Relaxed surfaces of AgSn2Te3 (P-3m1)

Miller indices refer to the conventional cell with roughly a = 4.3 Å, c = 10.6 Å. A slab's termination, or an adsorbate's site, needn't be the most stable one. Unless it was free, the lattice is the bulk crystal's, which may come from another functional.

A (01-12) slab (3 Ag, 6 Sn and 9 Te atoms), relaxed in r2SCAN+rVV10 with the first 6 atoms held:
18
Lattice="4.3196 0 0 0 12.9948 0 0 0 20.6817" pbc="T T F"
Ag 0 0 10.341
Te 2.16 6.497 10.341
Sn 0 8.766 10.268
Te 2.16 10.946 10.259
Te 2.16 2.049 10.423
Sn 0 4.228 10.414
Te 0 4.267 7.202
Te 0 8.822 7.19
Sn 2.16 6.526 7.322
Ag 2.16 10.789 7.311
Te 0 12.794 7.341
Sn 2.16 1.974 7.507
Sn 2.16 11.021 13.175
Te 0 0.2 13.341
Ag 2.16 2.206 13.371
Sn 2.16 6.469 13.359
Te 0 4.173 13.492
Te 0 8.728 13.479

A (01-12) slab with CO added as an adsorbate (6 Ag, 1 C, 1 O, 12 Sn and 18 Te atoms), relaxed in r2SCAN+rVV10 with the first 24 atoms held:
38
Lattice="8.6392 0 0 0 12.9948 0 0 0 20.6817" pbc="T T F"
Te 0 8.822 5.94
Te 4.32 8.822 5.94
Te 0 4.267 5.952
Te 4.32 4.267 5.952
Sn 2.16 6.526 6.072
Sn 6.479 6.526 6.072
Ag 2.16 10.789 6.061
Ag 6.479 10.789 6.061
Te 0 12.794 6.091
Te 4.32 12.794 6.091
Sn 2.16 1.974 6.257
Sn 6.479 1.974 6.257
Sn 0 8.766 9.018
Sn 4.32 8.766 9.018
Te 2.16 10.946 9.009
Te 6.479 10.946 9.009
Ag 0 0 9.091
Ag 4.32 0 9.091
Te 2.16 6.497 9.091
Te 6.479 6.497 9.091
Te 2.16 2.049 9.173
Te 6.479 2.049 9.173
Sn 0 4.228 9.164
Sn 4.32 4.228 9.164
Sn 2.158 10.976 11.909
Sn 6.479 10.97 11.904
Te 4.351 0.183 12.003
Te 8.609 0.182 12.003
Ag 6.479 2.203 12.104
Sn 2.159 6.457 12.107
Sn 6.477 6.453 12.103
Te 4.35 4.222 12.221
Te 8.611 4.22 12.221
Te 0.011 8.762 12.247
Te 4.31 8.76 12.247
Ag 2.159 2.168 12.25
C 2.168 1.791 14.542
O 2.163 1.051 15.396
